Relaxed structures: TaNb15

One point defect at a time was put into TaNb15: Nb vacancy (site 3 of 7); O interstitial. The perfect cell has 32 atoms. Its lattice was held, and the atoms relaxed.

TaNb15 (Cmmm), relaxed in r2SCAN+rVV10:
{"group": "Cmmm", "cell": {"a": 6.606, "b": 9.284, "c": 9.313}, "sites": [["Nb", "2b", 0, 0.5, 0], ["Nb", "2c", 0, 0.5, 0.5], ["Nb", "2d", 0, 0, 0.5], ["Nb", "4e", 0.25, 0.25, 0], ["Nb", "4f", 0.25, 0.25, 0.5], ["Nb", "8n", 0, 0.2483, 0.2482], ["Nb", "8o", 0.2485, 0.5, 0.251], ["Ta", "2a", 0, 0, 0]]}

A neutral Nb vacancy (site 3 of 7) in TaNb15 (Cmmm), 32-atom cell, relaxed in r2SCAN:
{"group": "Immm", "cell": {"a": 6.625, "b": 9.308, "c": 18.678}, "sites": [["Nb", "2a", 0, 0, 0], ["Nb", "2b", 0, 0.5, 0.5], ["Nb", "2d", 0, 0.5, 0], ["Nb", "4j", 0, 0.5, 0.2494], ["Nb", "8k", 0.25, 0.25, 0.25], ["Nb", "8l", 0, 0.2502, 0.1254], ["Nb", "8l", 0, 0.2531, 0.3724], ["Nb", "8m", 0.2458, 0, 0.3804], ["Nb", "8m", 0.2483, 0, 0.122], ["Nb", "8n", 0.2463, 0.2433, 0.5], ["Ta", "4i", 0, 0, 0.2516]]}

A neutral Nb vacancy (site 3 of 7) in TaNb15 (Cmmm), 32-atom cell, relaxed in PBEsol:
{"group": "Immm", "cell": {"a": 6.557, "b": 9.23, "c": 18.525}, "sites": [["Nb", "2a", 0, 0, 0], ["Nb", "2b", 0, 0.5, 0.5], ["Nb", "2c", 0, 0, 0.5], ["Nb", "4i", 0, 0, 0.2503], ["Nb", "8k", 0.25, 0.25, 0.25], ["Nb", "8l", 0, 0.2479, 0.127], ["Nb", "8l", 0, 0.2493, 0.3749], ["Nb", "8m", 0.2462, 0.5, 0.1205], ["Nb", "8m", 0.2487, 0.5, 0.3779], ["Nb", "8n", 0.2468, 0.2566, 0], ["Ta", "4j", 0, 0.5, 0.2489]]}

A neutral Nb vacancy (site 3 of 7) in TaNb15 (Cmmm), 32-atom cell, relaxed in r2SCAN+rVV10:
{"group": "Immm", "cell": {"a": 6.606, "b": 9.284, "c": 18.626}, "sites": [["Nb", "2a", 0, 0, 0], ["Nb", "2b", 0, 0.5, 0.5], ["Nb", "2c", 0, 0, 0.5], ["Nb", "4i", 0, 0, 0.2506], ["Nb", "8k", 0.25, 0.25, 0.25], ["Nb", "8l", 0, 0.2469, 0.1275], ["Nb", "8l", 0, 0.2497, 0.3746], ["Nb", "8m", 0.2451, 0.5, 0.1194], ["Nb", "8m", 0.2482, 0.5, 0.3781], ["Nb", "8n", 0.2456, 0.2573, 0], ["Ta", "4j", 0, 0.5, 0.2486]]}

A neutral O interstitial in TaNb15 (Cmmm), 32-atom cell, relaxed in r2SCAN:
33
Lattice="6.6249 0 0 0 -9.3085 0 3.3125 4.6542 -9.339" pbc="T T T"
Ta 3.312 -4.654 -9.315
Nb 4.963 -2.397 -9.312
Nb 8.287 -2.397 -9.312
Nb 6.625 4.633 -9.323
Nb 6.625 2.041 -7.269
Nb 3.312 -2.373 -7
Nb 6.625 -2.35 -6.982
Nb 4.93 -0.095 -7.017
Nb 8.32 -0.095 -7.017
Nb 3.312 2.301 -7.031
Nb 5.007 -4.697 -6.934
Nb 8.243 -4.697 -6.934
O 6.625 -5.838 -5.819
Nb 3.312 -0.003 -4.654
Nb 6.625 0.002 -4.666
Nb 5.001 2.334 -4.701
Nb 8.249 2.334 -4.701
Nb 3.312 -4.654 -4.625
Nb 1.69 -2.266 -4.617
Nb 4.935 -2.266 -4.617
Nb 6.625 -4.405 -4.376
Nb 3.312 -7.014 -2.31
Nb 6.625 -7.009 -2.303
Nb 1.672 -4.677 -2.281
Nb 4.953 -4.677 -2.281
Nb 3.312 -2.324 -2.292
Nb 1.674 0.038 -2.33
Nb 4.951 0.038 -2.33
Nb 6.625 -2.253 -2.243
Ta 3.312 -4.742 -0.035
Nb 6.625 -4.709 -0.005
Nb 1.635 -2.347 -0.028
Nb 4.989 -2.347 -0.028

A neutral O interstitial in TaNb15 (Cmmm), 32-atom cell, relaxed in PBEsol:
33
Lattice="6.5575 0 0 0 -9.2299 0 3.2787 4.6149 -9.2626" pbc="T T T"
Ta 3.279 -4.615 -9.238
Nb 4.912 -2.376 -9.235
Nb 8.203 -2.376 -9.235
Nb 6.557 4.594 -9.245
Nb 6.557 2.026 -7.208
Nb 4.881 -0.092 -6.957
Nb 8.234 -0.092 -6.957
Nb 3.279 2.279 -6.968
Nb 4.951 -4.658 -6.88
Nb 8.164 -4.658 -6.88
Nb 3.279 -2.349 -6.939
Nb 6.557 -2.332 -6.922
O 6.557 -5.79 -5.771
Nb 4.946 2.315 -4.659
Nb 8.169 2.315 -4.659
Nb 3.279 -4.614 -4.589
Nb 1.673 -2.249 -4.582
Nb 4.885 -2.249 -4.582
Nb 3.279 -0.006 -4.617
Nb 6.557 0 -4.628
Nb 6.557 -4.37 -4.342
Nb 3.279 -6.954 -2.293
Nb 6.557 -6.947 -2.289
Nb 1.658 -4.637 -2.262
Nb 4.9 -4.637 -2.262
Nb 3.279 -2.303 -2.278
Nb 1.655 0.037 -2.312
Nb 4.902 0.037 -2.312
Nb 6.557 -2.237 -2.228
Nb 0 -4.667 -0.001
Ta 3.279 -4.701 -0.034
Nb 1.616 -2.326 -0.029
Nb 4.942 -2.326 -0.029

A neutral O interstitial in TaNb15 (Cmmm), 32-atom cell, relaxed in r2SCAN+rVV10:
33
Lattice="6.6064 0 0 0 -9.2844 0 3.3032 4.6422 -9.3129" pbc="T T T"
Ta 3.303 -4.643 -9.289
Nb 4.949 -2.391 -9.285
Nb 8.264 -2.391 -9.285
Nb 6.606 4.621 -9.297
Nb 6.606 2.035 -7.25
Nb 3.303 -2.367 -6.98
Nb 6.606 -2.344 -6.962
Nb 4.916 -0.094 -6.997
Nb 8.296 -0.094 -6.997
Nb 3.303 2.295 -7.012
Nb 4.993 -4.686 -6.915
Nb 8.22 -4.686 -6.915
O 6.606 -5.823 -5.803
Nb 6.606 0.002 -4.653
Nb 4.987 2.329 -4.688
Nb 8.226 2.329 -4.688
Nb 3.303 -4.642 -4.612
Nb 1.685 -2.26 -4.605
Nb 4.921 -2.26 -4.605
Nb 3.303 -0.003 -4.642
Nb 6.606 -4.393 -4.362
Nb 3.303 -6.995 -2.303
Nb 6.606 -6.99 -2.297
Nb 1.668 -4.665 -2.275
Nb 4.938 -4.665 -2.275
Nb 3.303 -2.318 -2.286
Nb 1.669 0.038 -2.324
Nb 4.938 0.038 -2.324
Nb 6.606 -2.247 -2.237
Ta 3.303 -4.731 -0.034
Nb 6.606 -4.696 -0.004
Nb 1.63 -2.341 -0.029
Nb 4.976 -2.341 -0.029
